Relaxed point defects in Ga7BN8 (Cm)

Each is one defect in a periodic cell, named by the atoms that it adds and removes. Nearby atoms may have rearranged, and its site needn't be the most stable one. Unless it was free, the lattice is the bulk crystal's, which may come from another functional.

V in place of one Ga atom (B4Ga27N32V, charge -1, atomic moments summing to 2.5 μB), loosely relaxed in r2SCAN:
64
Lattice="-5.0464 6.2154 5.3808 5.0464 6.2154 -5.3808 -5.0805 6.2154 -5.3913" pbc="T T T"
N -1.906 10.726 -7.998
Ga 0.066 10.877 -8.014
N -1.912 14.155 -7.928
B -2.481 9.349 -7.197
N 0.717 9.322 -7.151
Ga -2.451 12.416 -7.126
N -1.949 9.385 -5.705
Ga -5.065 6.237 -5.386
N -1.786 6.222 -5.377
Ga 0.137 6.213 -5.385
Ga -4.881 9.306 -5.376
Ga -0.037 9.342 -5.411
Ga -5.082 12.416 -5.386
Ga -4.929 15.538 -5.386
N -1.786 12.4 -5.349
Ga -2.475 13.938 -4.452
N -4.408 13.954 -4.456
N -4.41 17.116 -4.455
N -4.369 7.737 -4.443
N 0.617 7.805 -4.432
Ga 2.57 7.803 -4.43
Ga -2.474 10.827 -4.42
N 0.66 10.839 -4.433
N -4.414 10.903 -4.441
V -2.321 7.85 -4.338
Ga 0.08 4.664 -2.624
Ga -4.959 7.769 -2.634
Ga 0.083 7.756 -2.581
Ga -4.982 10.872 -2.62
Ga 0.066 10.886 -2.613
N -1.892 13.827 -2.553
Ga -4.988 13.99 -2.635
N -6.957 14.158 -2.6
N -1.891 4.813 -2.541
N -6.959 10.701 -2.538
N -1.89 11.135 -2.51
N -1.859 7.496 -2.402
N 0.948 3.114 -1.795
N -4.115 6.199 -1.757
B -7.539 9.327 -1.751
Ga -2.453 9.321 -1.848
N 0.955 9.326 -1.767
N -4.116 12.444 -1.78
Ga -7.518 12.451 -1.755
B -2.462 12.458 -1.759
Ga -2.44 3.103 -1.746
B -2.462 6.186 -1.713
N 0.742 6.197 -1.739
N -4.351 9.323 -1.744
N -7.021 9.321 -0.169
N -1.952 12.46 -0.162
N -1.951 6.175 -0.131
N -1.754 3.092 0.028
Ga -4.908 6.205 0.015
Ga -5.073 9.321 -0.005
N -1.773 9.325 -0.033
N -4.39 7.795 0.932
Ga -2.455 7.8 0.899
Ga -7.528 10.922 0.934
N -4.391 10.851 0.931
Ga -2.454 10.853 0.89
Ga -2.453 4.608 0.959
Ga -4.964 7.772 2.755
N -4.322 6.223 3.626

V in place of one Ga atom (B4Ga27N32V, charge +1, atomic moments summing to 0.9 μB), loosely relaxed in r2SCAN:
64
Lattice="-5.0464 6.2154 5.3808 5.0464 6.2154 -5.3808 -5.0805 6.2154 -5.3913" pbc="T T T"
N -1.636 13.69 -8.211
Ga 0.04 10.845 -7.999
N -1.919 10.62 -7.937
B -2.484 9.309 -7.162
Ga -2.434 12.33 -7.154
N 0.721 9.315 -7.129
N -1.954 9.338 -5.56
N -1.769 6.235 -5.354
Ga 0.158 6.228 -5.365
Ga -4.9 9.332 -5.382
Ga -0.007 9.328 -5.382
Ga -5.075 12.436 -5.389
N -1.779 12.45 -5.378
Ga -4.951 15.551 -5.343
N -4.345 7.724 -4.481
Ga 2.621 7.745 -4.517
Ga -2.482 10.92 -4.465
Ga -2.496 13.968 -4.469
Ga -2.407 7.77 -4.444
N 0.69 7.813 -4.423
N -4.418 10.909 -4.436
N 0.659 10.86 -4.442
N -4.415 13.966 -4.449
N -4.416 17.136 -4.429
V -4.892 7.655 -2.672
Ga 0.105 4.673 -2.612
Ga 0.135 7.791 -2.602
Ga -5.001 10.88 -2.619
Ga 0.04 10.924 -2.639
N -1.92 11.039 -2.573
N -1.904 13.819 -2.572
Ga -4.979 13.984 -2.623
N -6.955 14.156 -2.562
N -1.863 4.839 -2.515
N -1.858 7.608 -2.529
N -6.995 10.742 -2.488
N 0.953 3.108 -1.768
N -4.041 6.189 -1.771
N -4.398 9.283 -1.78
Ga -2.467 9.323 -1.754
N -4.126 12.423 -1.777
B -2.485 12.413 -1.779
Ga -2.437 3.106 -1.739
B -2.418 6.188 -1.718
N 0.757 6.234 -1.745
N 0.965 9.415 -1.725
Ga -7.533 12.513 -1.725
B -7.685 9.744 -1.532
N -7.053 9.41 -0.167
N -1.96 12.4 -0.243
N -1.938 6.207 -0.146
N -1.745 3.103 0.035
Ga -4.902 6.227 0.015
Ga -5.089 9.344 -0.005
N -1.784 9.322 0.01
Ga -0.023 12.422 -0.017
N -4.404 7.817 0.929
Ga -2.466 7.802 0.934
Ga -2.461 10.845 0.928
N -4.39 10.854 0.937
Ga -2.463 4.616 0.953
Ga -7.532 10.982 1.005
Ga -4.982 7.786 2.754
N -4.335 6.236 3.621
